Relaxed structures from a DFT study of Bi on Mo's site in free-standing monolayer 2H-MoS2

They can include metastable forms and reference structures, such as a clean host or a free molecule. Learned potentials proposed many of the starting structures, and made any amorphous part.

A slab (BiMo35S72, charge -1, net moment 2 μB), relaxed in HSE06:
108
Lattice="18.902 0 0 -9.451 16.3696 0 0 0 19" pbc="T T F"
S 0.002 2.11 7.876
S -1.593 4.65 7.939
S 1.594 4.652 7.939
S -3.155 7.304 7.946
S 0 7.322 7.943
S 3.156 7.305 7.946
S -4.707 9.99 7.945
S -1.568 10.009 7.945
S 1.569 10.009 7.945
S 4.707 9.99 7.945
S -6.242 12.674 7.947
S -3.116 12.709 7.944
S 0 12.722 7.945
S 3.116 12.709 7.944
S 6.242 12.673 7.946
S -7.605 15.332 7.869
S 7.607 15.333 7.871
S -4.617 15.423 7.94
S -1.547 15.448 7.945
S 1.547 15.448 7.945
S 4.617 15.423 7.94
S 3.138 1.811 7.985
S 6.31 1.82 7.954
S 9.451 1.821 7.952
S 12.592 1.82 7.954
S 15.764 1.811 7.984
S 7.878 4.548 7.952
S 11.025 4.548 7.952
S 4.73 4.552 7.954
S 14.173 4.551 7.954
S 6.302 7.273 7.952
S 9.451 7.271 7.952
S 12.6 7.273 7.952
S 7.87 9.991 7.954
S 11.032 9.991 7.954
S 9.451 12.717 7.969
Mo 4.732 2.73 9.5
Mo 7.88 2.731 9.5
Mo 11.022 2.731 9.5
Mo 14.17 2.73 9.5
Mo -1.597 2.878 9.5
Mo 1.597 2.88 9.5
Mo -3.165 5.506 9.5
Mo 0.001 5.53 9.5
Mo 3.166 5.506 9.499
Mo 6.304 5.457 9.499
Mo 9.451 5.456 9.499
Mo 12.599 5.457 9.5
Mo -4.723 8.189 9.499
Mo -1.576 8.208 9.499
Mo 1.577 8.208 9.499
Mo 4.724 8.189 9.499
Mo 7.876 8.176 9.5
Mo 11.026 8.176 9.5
Mo -6.268 10.879 9.5
Mo -3.134 10.902 9.5
Mo 0 10.913 9.5
Mo 3.134 10.902 9.5
Mo 6.268 10.879 9.5
Mo 9.451 10.896 9.5
Mo -7.807 13.545 9.5
Mo 7.807 13.545 9.5
Mo -4.667 13.609 9.5
Mo -1.556 13.629 9.5
Mo 1.556 13.629 9.5
Mo 4.667 13.608 9.5
Mo -6.157 16.304 9.5
Mo 6.158 16.304 9.5
Bi 9.452 16.317 9.5
Mo -3.095 16.358 9.5
Mo 0 16.365 9.5
Mo 3.094 16.358 9.5
S 3.138 1.812 11.015
S 6.31 1.82 11.046
S 9.451 1.821 11.047
S 12.592 1.82 11.046
S 15.764 1.811 11.015
S 7.878 4.548 11.047
S 11.025 4.548 11.047
S 4.73 4.552 11.045
S 14.172 4.551 11.045
S 6.302 7.273 11.047
S 9.451 7.271 11.048
S 12.6 7.273 11.047
S 7.87 9.99 11.045
S 11.032 9.99 11.045
S 9.451 12.716 11.031
S 0.002 2.11 11.124
S -1.593 4.651 11.06
S 1.594 4.652 11.06
S -3.155 7.304 11.053
S 0 7.322 11.056
S 3.156 7.305 11.053
S -4.707 9.99 11.054
S -1.568 10.009 11.054
S 1.569 10.009 11.054
S 4.707 9.99 11.054
S -6.242 12.674 11.053
S -3.116 12.709 11.055
S 0 12.722 11.055
S 3.116 12.709 11.055
S 6.242 12.673 11.053
S -7.605 15.333 11.131
S 7.606 15.332 11.129
S -4.616 15.423 11.06
S -1.547 15.448 11.055
S 1.547 15.448 11.055
S 4.617 15.424 11.06

A slab (BiMo35S72, charge -2, net moment 1 μB), relaxed in r2SCAN+rVV10:
108
Lattice="19.0338 0 0 -9.5169 16.4837 0 0 0 19" pbc="T T F"
S 6.355 1.831 7.948
S 9.52 1.833 7.946
S 12.686 1.831 7.948
S 0.002 2.113 7.869
S 4.764 4.587 7.948
S 7.935 4.58 7.946
S 11.106 4.58 7.946
S 14.277 4.587 7.948
S -1.601 4.676 7.934
S 1.608 4.672 7.935
S 6.348 7.327 7.946
S 9.52 7.326 7.946
S 12.692 7.327 7.946
S -3.171 7.355 7.938
S 0.004 7.369 7.937
S 3.177 7.354 7.938
S -4.732 10.06 7.938
S -1.575 10.08 7.937
S 1.581 10.079 7.937
S 4.739 10.059 7.937
S 7.929 10.069 7.948
S 11.111 10.069 7.948
S -6.27 12.759 7.935
S -3.133 12.801 7.937
S 0.003 12.812 7.937
S 3.139 12.8 7.936
S 6.277 12.759 7.934
S -7.683 15.428 7.865
S 7.692 15.43 7.87
S -4.666 15.539 7.935
S 4.67 15.537 7.933
S -1.559 15.557 7.938
S 1.564 15.557 7.937
S 3.172 1.83 7.969
S 15.872 1.829 7.971
S 9.52 12.827 7.97
Bi 0.01 -0.001 9.499
Mo 7.938 2.749 9.501
Mo 11.103 2.749 9.5
Mo 4.767 2.752 9.501
Mo 14.275 2.751 9.5
Mo -1.613 2.883 9.5
Mo 1.623 2.878 9.5
Mo -3.179 5.547 9.5
Mo 3.186 5.546 9.5
Mo 6.351 5.498 9.501
Mo 9.52 5.496 9.501
Mo 12.691 5.498 9.5
Mo 0.003 5.564 9.5
Mo -4.75 8.247 9.5
Mo 4.756 8.246 9.5
Mo 7.933 8.24 9.5
Mo 11.108 8.239 9.5
Mo -1.582 8.266 9.5
Mo 1.589 8.266 9.5
Mo -6.303 10.957 9.5
Mo -3.149 10.979 9.501
Mo 0.003 10.99 9.5
Mo 3.156 10.979 9.5
Mo 6.309 10.956 9.5
Mo 9.52 10.984 9.5
Mo -7.83 13.643 9.5
Mo 7.837 13.644 9.5
Mo -4.697 13.704 9.501
Mo -1.564 13.726 9.5
Mo 1.57 13.726 9.5
Mo 4.703 13.704 9.5
Mo -6.211 16.449 9.5
Mo 6.216 16.444 9.5
Mo -3.121 16.468 9.501
Mo 0.003 16.478 9.5
Mo 3.126 16.468 9.5
S 3.172 1.83 11.031
S 15.872 1.828 11.028
S 9.52 12.827 11.03
S 6.356 1.831 11.053
S 9.521 1.833 11.055
S 12.686 1.831 11.053
S 0.002 2.112 11.131
S 4.764 4.587 11.053
S 7.935 4.58 11.055
S 11.106 4.58 11.055
S 14.277 4.586 11.053
S -1.601 4.675 11.066
S 1.608 4.672 11.066
S 6.348 7.327 11.055
S 9.52 7.326 11.055
S 12.693 7.327 11.055
S -3.171 7.355 11.063
S 0.004 7.369 11.064
S 3.177 7.354 11.063
S -4.732 10.06 11.063
S -1.575 10.079 11.063
S 1.581 10.079 11.063
S 4.739 10.06 11.063
S 7.929 10.069 11.053
S 11.111 10.069 11.053
S -6.27 12.759 11.066
S -3.133 12.801 11.064
S 0.003 12.812 11.063
S 3.139 12.801 11.063
S 6.277 12.759 11.065
S -7.683 15.428 11.135
S 7.692 15.431 11.129
S -4.666 15.539 11.066
S 4.67 15.537 11.066
S -1.559 15.557 11.063
S 1.564 15.557 11.063

A slab (BiMo35S72, charge -2, net moment 1 μB), relaxed in HSE06:
108
Lattice="18.902 0 0 -9.451 16.3696 0 0 0 19" pbc="T T F"
S -0.002 2.102 7.88
S -1.594 4.642 7.942
S 1.595 4.64 7.942
S -3.152 7.304 7.945
S 0.001 7.316 7.945
S 3.152 7.303 7.945
S -4.702 9.988 7.945
S -1.566 10.008 7.945
S 1.567 10.008 7.945
S 4.703 9.988 7.945
S -6.229 12.668 7.942
S -3.115 12.711 7.945
S 0 12.722 7.945
S 3.115 12.711 7.945
S 6.23 12.668 7.942
S -7.627 15.316 7.875
S 7.631 15.32 7.881
S -4.635 15.43 7.942
S -1.55 15.447 7.945
S 1.55 15.447 7.945
S 4.634 15.429 7.942
S 3.149 1.818 7.979
S 6.31 1.817 7.956
S 9.451 1.819 7.954
S 12.593 1.817 7.956
S 15.755 1.817 7.98
S 7.878 4.548 7.954
S 11.025 4.548 7.954
S 4.729 4.556 7.956
S 14.174 4.556 7.956
S 6.301 7.275 7.954
S 9.451 7.274 7.954
S 12.602 7.275 7.954
S 7.87 9.996 7.956
S 11.033 9.996 7.956
S 9.451 12.734 7.98
Mo 4.734 2.733 9.5
Mo 7.881 2.73 9.5
Mo 11.022 2.73 9.5
Mo 14.17 2.732 9.5
Mo -1.61 2.863 9.5
Mo 1.612 2.86 9.5
Mo -3.161 5.509 9.5
Mo 0 5.523 9.5
Mo 3.161 5.508 9.5
Mo 6.305 5.459 9.5
Mo 9.451 5.456 9.5
Mo 12.598 5.459 9.5
Mo -4.719 8.188 9.5
Mo -1.574 8.207 9.5
Mo 1.575 8.207 9.5
Mo 4.72 8.188 9.5
Mo 7.875 8.18 9.5
Mo 11.027 8.18 9.5
Mo -6.261 10.878 9.5
Mo -3.13 10.902 9.5
Mo 0 10.913 9.5
Mo 3.131 10.902 9.5
Mo 6.262 10.878 9.5
Mo 9.451 10.904 9.5
Mo -7.778 13.543 9.5
Mo 7.78 13.544 9.5
Mo -4.667 13.608 9.5
Mo -1.555 13.63 9.5
Mo 1.556 13.63 9.5
Mo 4.668 13.608 9.5
Mo -6.167 16.335 9.5
Mo 6.167 16.332 9.5
Bi -9.443 16.367 9.5
Mo -3.1 16.353 9.5
Mo 0 16.363 9.5
Mo 3.1 16.353 9.5
S 3.149 1.818 11.021
S 6.31 1.817 11.044
S 9.451 1.819 11.046
S 12.593 1.817 11.044
S 15.755 1.817 11.02
S 7.878 4.548 11.046
S 11.025 4.548 11.046
S 4.729 4.556 11.044
S 14.174 4.556 11.044
S 6.301 7.275 11.046
S 9.451 7.274 11.046
S 12.602 7.275 11.046
S 7.87 9.996 11.044
S 11.033 9.996 11.044
S 9.451 12.734 11.021
S -0.002 2.102 11.12
S -1.594 4.642 11.058
S 1.595 4.64 11.058
S -3.152 7.304 11.055
S 0.001 7.316 11.055
S 3.152 7.303 11.055
S -4.702 9.988 11.055
S -1.566 10.008 11.055
S 1.567 10.008 11.055
S 4.703 9.988 11.055
S -6.229 12.668 11.058
S -3.115 12.711 11.055
S 0 12.722 11.055
S 3.115 12.711 11.055
S 6.23 12.668 11.058
S -7.628 15.316 11.125
S 7.631 15.32 11.119
S -4.635 15.43 11.058
S -1.55 15.447 11.055
S 1.55 15.447 11.055
S 4.634 15.43 11.058

A slab (BiMo35S72, charge +2, net moment 1 μB), relaxed in rev-vdW-DF2:
108
Lattice="19.0201 0 0 -9.5101 16.4719 0 0 0 19" pbc="T T F"
S 6.354 1.839 7.93
S 9.51 1.837 7.926
S 12.661 1.837 7.928
S 0.009 2.139 7.892
S 4.77 4.582 7.931
S 7.93 4.579 7.927
S 11.089 4.58 7.927
S 14.249 4.581 7.93
S -1.614 4.69 7.913
S 1.616 4.702 7.91
S -3.181 7.349 7.922
S 6.346 7.318 7.926
S 9.51 7.314 7.927
S 12.672 7.317 7.925
S -0.001 7.365 7.924
S 3.18 7.352 7.922
S -4.737 10.044 7.922
S 4.734 10.044 7.922
S 7.921 10.047 7.928
S 11.094 10.049 7.93
S -1.58 10.069 7.922
S 1.577 10.07 7.922
S -6.26 12.732 7.916
S 6.258 12.729 7.916
S -3.132 12.788 7.924
S 0 12.801 7.922
S 3.131 12.789 7.923
S 9.513 12.804 7.95
S -7.65 15.416 7.894
S 7.661 15.412 7.898
S -4.627 15.52 7.911
S -1.553 15.549 7.922
S 1.554 15.549 7.922
S 4.635 15.525 7.915
S 3.159 1.827 7.958
S 15.851 1.836 7.951
Mo 9.51 0.004 9.499
Mo 4.763 2.748 9.5
Mo 14.249 2.748 9.499
Mo 7.933 2.751 9.499
Mo 11.086 2.752 9.499
Mo -1.626 2.905 9.499
Mo 1.614 2.926 9.5
Mo -3.195 5.537 9.499
Mo 3.195 5.54 9.5
Mo 6.348 5.495 9.499
Mo 9.509 5.491 9.499
Mo 12.671 5.496 9.498
Mo 0.001 5.556 9.499
Mo 4.759 8.234 9.499
Mo 7.926 8.226 9.499
Mo 11.094 8.226 9.499
Mo 14.259 8.233 9.499
Mo -1.591 8.256 9.499
Mo 1.589 8.257 9.499
Mo -6.313 10.937 9.499
Mo 6.31 10.935 9.499
Mo -3.156 10.967 9.499
Mo -0.001 10.979 9.499
Mo 3.154 10.968 9.5
Mo 9.506 10.964 9.5
Mo -7.817 13.614 9.5
Mo 7.812 13.619 9.5
Mo -4.696 13.695 9.5
Mo -1.564 13.718 9.5
Mo 1.565 13.718 9.5
Mo 4.696 13.693 9.5
Mo -6.169 16.404 9.5
Mo 6.183 16.419 9.5
Mo -3.113 16.469 9.5
Mo 3.113 16.47 9.499
Bi 9.508 16.464 9.5
S 3.16 1.827 11.043
S 15.85 1.837 11.047
S 6.355 1.839 11.069
S 9.51 1.837 11.072
S 12.661 1.837 11.07
S 0.008 2.14 11.107
S 4.77 4.582 11.068
S 7.93 4.579 11.07
S 11.089 4.58 11.07
S 14.249 4.582 11.067
S -1.615 4.69 11.085
S 1.616 4.703 11.09
S -3.181 7.349 11.076
S 6.347 7.318 11.073
S 9.51 7.314 11.07
S 12.672 7.317 11.073
S -0.002 7.365 11.075
S 3.18 7.352 11.077
S -4.737 10.043 11.076
S 4.734 10.044 11.077
S 7.921 10.047 11.071
S 11.094 10.049 11.069
S -1.58 10.069 11.077
S 1.577 10.07 11.077
S -6.26 12.731 11.084
S 6.257 12.728 11.083
S -3.132 12.787 11.076
S 0 12.801 11.077
S 3.131 12.789 11.076
S 9.513 12.803 11.051
S -7.65 15.416 11.107
S 7.661 15.412 11.102
S -4.626 15.52 11.089
S -1.553 15.549 11.077
S 1.554 15.549 11.077
S 4.635 15.525 11.085

A slab (BiMo35S72, charge +1, net moment 2 μB), relaxed in rev-vdW-DF2:
108
Lattice="19.0201 0 0 -9.5101 16.4719 0 0 0 19" pbc="T T F"
S 6.354 1.835 7.933
S 9.509 1.835 7.93
S 12.665 1.836 7.932
S 0 2.133 7.889
S 4.768 4.583 7.932
S 7.929 4.577 7.931
S 11.089 4.577 7.93
S 14.252 4.584 7.931
S -1.615 4.69 7.916
S 1.615 4.69 7.916
S 6.345 7.317 7.93
S 9.51 7.314 7.931
S 12.674 7.317 7.929
S -3.179 7.35 7.924
S -0.001 7.365 7.925
S 3.178 7.35 7.924
S -4.734 10.044 7.925
S 4.733 10.043 7.924
S 7.923 10.05 7.933
S 11.096 10.05 7.934
S -1.579 10.07 7.925
S 1.577 10.07 7.924
S -6.256 12.728 7.919
S 6.255 12.727 7.918
S -3.133 12.789 7.927
S -0.001 12.802 7.925
S 3.131 12.789 7.926
S -7.664 15.404 7.893
S 7.663 15.403 7.891
S -4.641 15.524 7.919
S -1.556 15.548 7.925
S 1.554 15.548 7.924
S 4.641 15.524 7.917
S 3.17 1.828 7.957
S 15.85 1.829 7.955
S 9.51 12.809 7.957
Bi -0.001 0.002 9.499
Mo 9.51 0.001 9.501
Mo 7.932 2.75 9.501
Mo 11.088 2.75 9.5
Mo 4.766 2.751 9.501
Mo 14.253 2.751 9.499
Mo -1.618 2.902 9.499
Mo 1.617 2.903 9.5
Mo -3.194 5.54 9.499
Mo 3.193 5.541 9.5
Mo 6.348 5.493 9.501
Mo 9.51 5.489 9.501
Mo 12.672 5.493 9.5
Mo 0 5.557 9.499
Mo 4.756 8.234 9.501
Mo 7.926 8.226 9.501
Mo 11.094 8.226 9.501
Mo 14.262 8.234 9.501
Mo -1.589 8.256 9.5
Mo 1.588 8.256 9.5
Mo -6.309 10.935 9.503
Mo 6.307 10.935 9.501
Mo -3.154 10.967 9.502
Mo -0.001 10.981 9.501
Mo 3.153 10.967 9.501
Mo 9.509 10.966 9.502
Mo -7.806 13.618 9.503
Mo 7.805 13.618 9.501
Mo -4.698 13.692 9.503
Mo -1.566 13.718 9.502
Mo 1.565 13.718 9.501
Mo 4.697 13.692 9.501
Mo -6.188 16.42 9.502
Mo 6.187 16.42 9.5
Mo -3.115 16.466 9.502
Mo 3.114 16.466 9.5
S 3.169 1.83 11.045
S 15.85 1.83 11.044
S 9.509 12.809 11.047
S 6.354 1.836 11.07
S 9.51 1.836 11.072
S 12.666 1.836 11.068
S 0 2.132 11.109
S 4.767 4.584 11.069
S 7.93 4.577 11.071
S 11.09 4.577 11.071
S 14.252 4.583 11.068
S -1.615 4.689 11.083
S 1.614 4.69 11.083
S -3.179 7.349 11.077
S 3.178 7.35 11.077
S 6.345 7.317 11.072
S 9.51 7.314 11.071
S 12.675 7.316 11.072
S 0 7.364 11.075
S -4.734 10.042 11.079
S 4.733 10.043 11.078
S 7.923 10.049 11.07
S 11.096 10.049 11.07
S -1.578 10.069 11.078
S 1.577 10.069 11.077
S -6.257 12.728 11.087
S 6.255 12.728 11.085
S -3.132 12.788 11.078
S 0 12.802 11.078
S 3.132 12.789 11.077
S -7.665 15.405 11.111
S 7.663 15.405 11.11
S -4.641 15.525 11.086
S -1.555 15.549 11.079
S 1.555 15.549 11.078
S 4.641 15.525 11.084

A slab (BiMo35S72, net moment 1 μB), relaxed in rev-vdW-DF2:
108
Lattice="19.0201 0 0 -9.5101 16.4719 0 0 0 19" pbc="T T F"
S 6.351 1.833 7.933
S 9.51 1.833 7.931
S 12.668 1.833 7.933
S 0 2.142 7.887
S 4.764 4.58 7.934
S 7.928 4.576 7.931
S 11.092 4.576 7.932
S 14.256 4.58 7.934
S -1.612 4.693 7.917
S 1.612 4.694 7.916
S 6.343 7.317 7.931
S 9.51 7.314 7.931
S 12.677 7.317 7.931
S -3.178 7.352 7.924
S -0.001 7.368 7.925
S 3.178 7.352 7.924
S -4.735 10.047 7.924
S 4.734 10.047 7.923
S 7.919 10.048 7.934
S 11.1 10.048 7.934
S -1.578 10.071 7.924
S 1.578 10.071 7.924
S -6.271 12.738 7.924
S 6.27 12.738 7.924
S -3.135 12.788 7.925
S 0 12.801 7.924
S 3.134 12.788 7.925
S 9.51 12.791 7.95
S -7.664 15.421 7.891
S 7.663 15.42 7.891
S -4.638 15.521 7.917
S -1.555 15.546 7.924
S 1.555 15.546 7.924
S 4.638 15.521 7.918
S 3.158 1.828 7.962
S 15.86 1.829 7.962
Mo 4.763 2.747 9.5
Mo 7.93 2.748 9.5
Mo 11.09 2.748 9.501
Mo 14.256 2.747 9.501
Mo -1.614 2.909 9.5
Mo 1.613 2.911 9.5
Mo -3.191 5.543 9.5
Mo 3.191 5.544 9.5
Mo 6.345 5.492 9.5
Mo 9.51 5.489 9.5
Mo 12.674 5.492 9.501
Mo 0 5.564 9.5
Mo -4.756 8.237 9.501
Mo 4.755 8.237 9.5
Mo 7.925 8.225 9.5
Mo 11.094 8.225 9.501
Mo -1.588 8.259 9.5
Mo 1.588 8.259 9.5
Mo -6.306 10.938 9.501
Mo 6.305 10.937 9.501
Mo -3.154 10.968 9.501
Mo 0 10.981 9.5
Mo 3.154 10.968 9.5
Mo 9.51 10.96 9.501
Mo -7.842 13.623 9.501
Mo 7.84 13.623 9.501
Mo -4.696 13.693 9.501
Mo -1.566 13.716 9.501
Mo 1.565 13.716 9.501
Mo 4.696 13.693 9.501
Mo -6.19 16.407 9.5
Mo 6.19 16.408 9.501
Mo -3.112 16.463 9.5
Mo 0 16.47 9.5
Mo 3.112 16.463 9.501
Bi 9.509 16.452 9.499
S 3.159 1.829 11.039
S 15.86 1.829 11.04
S 6.351 1.833 11.068
S 9.51 1.833 11.069
S 12.668 1.833 11.068
S 0 2.141 11.113
S 4.764 4.58 11.066
S 7.928 4.576 11.069
S 11.091 4.576 11.069
S 14.256 4.58 11.067
S -1.612 4.693 11.084
S 1.612 4.694 11.084
S 6.343 7.317 11.07
S 9.51 7.314 11.07
S 12.677 7.317 11.07
S -3.178 7.352 11.076
S 0 7.368 11.076
S 3.178 7.352 11.076
S -4.735 10.047 11.077
S 4.734 10.047 11.077
S 7.919 10.048 11.067
S 11.1 10.048 11.067
S -1.578 10.071 11.076
S 1.578 10.071 11.076
S -6.271 12.739 11.077
S 6.27 12.738 11.077
S -3.135 12.788 11.076
S 0 12.801 11.077
S 3.134 12.788 11.076
S 9.51 12.791 11.051
S -7.664 15.422 11.109
S 7.664 15.421 11.11
S -4.638 15.521 11.084
S -1.555 15.546 11.077
S 1.555 15.546 11.077
S 4.637 15.521 11.084

A slab (BiMo35S72, charge -1), relaxed in rev-vdW-DF2:
108
Lattice="19.0201 0 0 -9.5101 16.4719 0 0 0 19" pbc="T T F"
S 6.352 1.831 7.935
S 9.511 1.832 7.932
S 12.67 1.832 7.934
S 0.001 2.126 7.889
S 4.762 4.584 7.934
S 7.928 4.577 7.932
S 11.093 4.577 7.932
S 14.259 4.584 7.934
S -1.61 4.685 7.919
S 1.611 4.684 7.92
S 6.343 7.32 7.932
S 9.511 7.318 7.932
S 12.679 7.32 7.932
S -3.174 7.352 7.923
S 0.001 7.365 7.924
S 3.175 7.352 7.923
S -4.73 10.047 7.923
S 4.731 10.047 7.923
S -1.576 10.071 7.924
S 1.577 10.071 7.924
S 7.922 10.056 7.935
S 11.1 10.056 7.935
S -6.258 12.735 7.92
S 6.26 12.735 7.92
S -3.131 12.789 7.925
S 0.001 12.802 7.924
S 3.132 12.789 7.925
S -7.667 15.408 7.888
S 7.67 15.409 7.89
S -4.648 15.525 7.92
S -1.556 15.545 7.923
S 1.556 15.545 7.923
S 4.648 15.524 7.92
S 3.171 1.829 7.958
S 15.853 1.829 7.96
S 9.511 12.812 7.959
Bi 0.003 0 9.5
Mo 7.931 2.748 9.5
Mo 11.091 2.748 9.5
Mo 4.765 2.75 9.5
Mo 14.258 2.75 9.5
Mo -1.615 2.893 9.5
Mo 1.619 2.891 9.5
Mo -3.187 5.547 9.5
Mo 3.188 5.546 9.5
Mo 6.346 5.494 9.5
Mo 9.511 5.491 9.5
Mo 12.676 5.494 9.5
Mo 0.001 5.562 9.5
Mo -4.75 8.239 9.5
Mo 4.752 8.238 9.5
Mo 7.926 8.23 9.5
Mo 11.096 8.23 9.5
Mo -1.586 8.259 9.5
Mo 1.587 8.259 9.5
Mo -6.3 10.939 9.5
Mo 6.301 10.938 9.5
Mo -3.15 10.969 9.5
Mo 0.001 10.981 9.5
Mo 3.151 10.968 9.5
Mo 9.511 10.971 9.5
Mo -7.813 13.625 9.5
Mo 7.816 13.625 9.5
Mo -4.693 13.691 9.5
Mo -1.564 13.716 9.5
Mo 1.565 13.716 9.5
Mo 4.694 13.691 9.5
Mo -6.196 16.427 9.5
Mo 6.197 16.425 9.5
Mo -3.113 16.459 9.5
Mo 0 16.467 9.5
Mo 3.113 16.459 9.5
S 3.171 1.83 11.042
S 15.853 1.829 11.04
S 9.512 12.812 11.042
S 6.352 1.832 11.065
S 9.511 1.832 11.067
S 12.67 1.832 11.065
S 0.001 2.126 11.111
S 4.763 4.585 11.065
S 7.928 4.577 11.067
S 11.093 4.577 11.067
S 14.259 4.584 11.065
S -1.61 4.685 11.08
S 1.611 4.684 11.08
S 6.343 7.32 11.067
S 9.511 7.318 11.067
S 12.679 7.32 11.067
S -3.174 7.352 11.076
S 0.001 7.365 11.075
S 3.175 7.352 11.076
S -4.73 10.047 11.076
S 4.731 10.047 11.076
S -1.576 10.071 11.076
S 1.577 10.071 11.075
S 7.922 10.056 11.065
S 11.1 10.056 11.065
S -6.258 12.735 11.08
S 6.26 12.735 11.08
S -3.131 12.789 11.075
S 0.001 12.802 11.076
S 3.132 12.789 11.075
S -7.667 15.409 11.112
S 7.67 15.409 11.11
S -4.648 15.525 11.08
S -1.556 15.545 11.076
S 1.556 15.545 11.076
S 4.648 15.524 11.08

A slab (BiMo35S72, charge -2, net moment 1 μB), relaxed in rev-vdW-DF2:
108
Lattice="19.0201 0 0 -9.5101 16.4719 0 0 0 19" pbc="T T F"
S 6.347 1.829 7.936
S 9.51 1.83 7.934
S 12.674 1.829 7.936
S 0.001 2.121 7.85
S 4.757 4.582 7.936
S 7.926 4.576 7.935
S 11.095 4.576 7.934
S 14.264 4.582 7.936
S -1.602 4.671 7.921
S 1.603 4.67 7.922
S -3.171 7.348 7.926
S 3.171 7.348 7.925
S 6.34 7.321 7.934
S 9.51 7.32 7.934
S 12.681 7.321 7.934
S 0 7.364 7.924
S -4.731 10.051 7.926
S -1.576 10.071 7.925
S 1.577 10.071 7.925
S 4.732 10.051 7.925
S 7.921 10.061 7.936
S 11.1 10.061 7.936
S -6.266 12.748 7.922
S 6.266 12.748 7.921
S -3.133 12.79 7.925
S 0 12.802 7.925
S 3.133 12.79 7.924
S -7.673 15.411 7.851
S 7.674 15.411 7.852
S -4.664 15.525 7.922
S -1.56 15.544 7.926
S 1.561 15.544 7.925
S 4.664 15.525 7.921
S 3.164 1.826 7.96
S 15.858 1.826 7.96
S 9.511 12.82 7.96
Bi 0.001 0.001 9.5
Mo 4.76 2.748 9.501
Mo 7.929 2.746 9.501
Mo 11.092 2.746 9.5
Mo 14.261 2.748 9.5
Mo -1.615 2.879 9.5
Mo 1.616 2.879 9.5
Mo -3.18 5.541 9.5
Mo 3.181 5.541 9.501
Mo 6.343 5.493 9.501
Mo 9.51 5.491 9.501
Mo 12.679 5.493 9.501
Mo 0 5.559 9.5
Mo -4.749 8.239 9.501
Mo 4.749 8.239 9.5
Mo 7.924 8.233 9.501
Mo 11.097 8.233 9.501
Mo -1.584 8.259 9.501
Mo 1.585 8.259 9.5
Mo -6.301 10.947 9.501
Mo 6.301 10.946 9.5
Mo -3.15 10.97 9.501
Mo 0 10.981 9.5
Mo 3.15 10.97 9.5
Mo 9.51 10.976 9.5
Mo -7.823 13.634 9.5
Mo 7.824 13.633 9.5
Mo -4.695 13.692 9.501
Mo -1.565 13.715 9.501
Mo 1.566 13.715 9.5
Mo 4.696 13.692 9.5
Mo -6.209 16.432 9.5
Mo 6.21 16.431 9.5
Mo -3.121 16.456 9.501
Mo 0 16.465 9.501
Mo 3.121 16.456 9.5
S 3.163 1.826 11.041
S 15.858 1.826 11.04
S 9.51 12.82 11.04
S 6.347 1.828 11.065
S 9.511 1.83 11.067
S 12.674 1.828 11.065
S 0 2.121 11.15
S 4.757 4.582 11.065
S 7.926 4.576 11.067
S 11.095 4.576 11.067
S 14.264 4.582 11.065
S -1.602 4.671 11.079
S 1.603 4.67 11.079
S -3.171 7.348 11.076
S 3.171 7.348 11.075
S 6.34 7.321 11.067
S 9.511 7.32 11.067
S 12.681 7.321 11.067
S 0 7.364 11.077
S -4.731 10.051 11.076
S -1.576 10.071 11.076
S 1.577 10.071 11.076
S 4.732 10.051 11.075
S 7.921 10.061 11.065
S 11.1 10.062 11.065
S -6.266 12.748 11.08
S 6.266 12.748 11.079
S -3.132 12.79 11.077
S 0 12.802 11.076
S 3.133 12.79 11.076
S -7.674 15.411 11.149
S 7.674 15.411 11.148
S -4.664 15.525 11.08
S -1.56 15.544 11.076
S 1.561 15.544 11.075
S 4.664 15.525 11.079
